Relaxed structures: P63/mmc Zr(10-10) on Pbcn W2C(010)

3 cells of Zr(10-10) on 2 of W2C(010), with [0001] along [001]; the film is strained by +1.1% and −3.1% in the plane and +1.1% along its normal. The learned potential PET-MAD placed the film on the substrate, for up to three pairs of terminations. DFT then relaxed up to 6 Å on each side of the interface, with the rest of the substrate held and the rest of the film rigid, and the same atoms of each slab alone.

The strained slab of P63/mmc Zr(10-10) alone (Zr30), relaxed in r2SCAN+rVV10:
30
Lattice="0 5.1941 0 -9.4096 0 0 0 0 25.6" pbc="T T F"
Zr -6.628 1.073 6.74
Zr -0.353 1.08 6.75
Zr -3.494 1.076 6.75
Zr -8.195 3.678 7.721
Zr -5.06 3.679 7.718
Zr -1.923 3.679 7.718
Zr -8.195 1.084 9.454
Zr -5.061 1.085 9.45
Zr -1.923 1.084 9.452
Zr -6.627 3.682 10.526
Zr -3.491 3.682 10.524
Zr -0.354 3.681 10.525
Zr -6.626 1.081 12.299
Zr -3.49 1.081 12.299
Zr -0.353 1.081 12.299
Zr -8.195 3.679 13.314
Zr -5.059 3.679 13.314
Zr -1.922 3.679 13.314
Zr -8.198 1.085 15.114
Zr -5.062 1.085 15.114
Zr -1.925 1.085 15.114
Zr -6.632 3.683 16.129
Zr -3.495 3.683 16.129
Zr -0.359 3.683 16.129
Zr -6.636 1.081 17.863
Zr -3.5 1.081 17.863
Zr -0.363 1.081 17.863
Zr -8.207 3.681 18.851
Zr -5.071 3.681 18.851
Zr -1.934 3.681 18.851

The interface (C16W32Zr30), relaxed in r2SCAN+rVV10:
78
Lattice="0 5.1941 0 -9.4096 0 0 0 0 38.4" pbc="T T F"
C -7.061 1.294 6.926
C -2.356 1.294 6.926
W -5.804 2.858 7.267
W -1.1 2.858 7.267
W -8.311 4.918 7.269
W -3.607 4.918 7.269
W -5.789 0.4 8.49
W -1.085 0.4 8.49
W -8.322 2.187 8.491
W -3.617 2.187 8.491
C -7.056 3.89 8.498
C -2.351 3.89 8.498
C -4.705 1.295 10.08
C 0 1.295 10.08
W -5.922 3.035 10.085
W -1.218 3.035 10.085
W -8.194 4.747 10.082
W -3.489 4.747 10.082
W -5.921 0.425 11.56
W -1.216 0.425 11.56
W -8.195 2.166 11.56
W -3.49 2.166 11.56
C -4.705 3.893 11.556
C 0 3.893 11.556
C -7.066 1.292 13.115
C -2.35 1.306 13.12
W -5.848 3.02 13.095
W -1.133 3.031 13.122
W -8.273 4.757 13.097
W -3.562 4.766 13.114
W -5.802 0.39 14.517
W -1.16 0.44 14.624
W -8.295 2.174 14.578
W -3.561 2.198 14.575
C -7.054 3.884 14.584
C -2.354 3.909 14.621
C -4.652 1.271 16.115
W -5.928 2.98 16.144
W -8.242 4.765 16.093
C -0.002 1.322 16.167
W -1.176 3.066 16.172
W -3.467 4.716 16.228
W -5.954 0.343 17.339
W -8.174 2.158 17.59
W -3.493 2.166 17.603
C -9.337 3.966 17.649
W -1.23 0.543 17.684
C -4.867 3.75 17.722
Zr -7.739 4.57 19.22
Zr -1.27 3.47 19.292
Zr -4.06 4.756 19.419
Zr -5.832 2.177 19.615
Zr -8.981 1.504 20.462
Zr -2.675 1.538 20.556
Zr -5.92 4.303 22.026
Zr -9.053 4.143 22.194
Zr -2.755 4.166 22.306
Zr -7.434 1.614 23.119
Zr -4.373 1.582 23.092
Zr -1.168 1.597 23.253
Zr -7.435 4.196 24.983
Zr -4.299 4.196 24.983
Zr -1.162 4.196 24.983
Zr -9.004 1.599 25.998
Zr -5.867 1.599 25.998
Zr -2.731 1.599 25.998
Zr -9.007 4.199 27.799
Zr -5.87 4.199 27.799
Zr -2.734 4.199 27.799
Zr -7.441 1.604 28.814
Zr -4.304 1.604 28.814
Zr -1.168 1.604 28.814
Zr -7.445 4.196 30.547
Zr -4.309 4.196 30.547
Zr -1.172 4.196 30.547
Zr -9.016 1.601 31.535
Zr -5.879 1.601 31.535
Zr -2.743 1.601 31.535
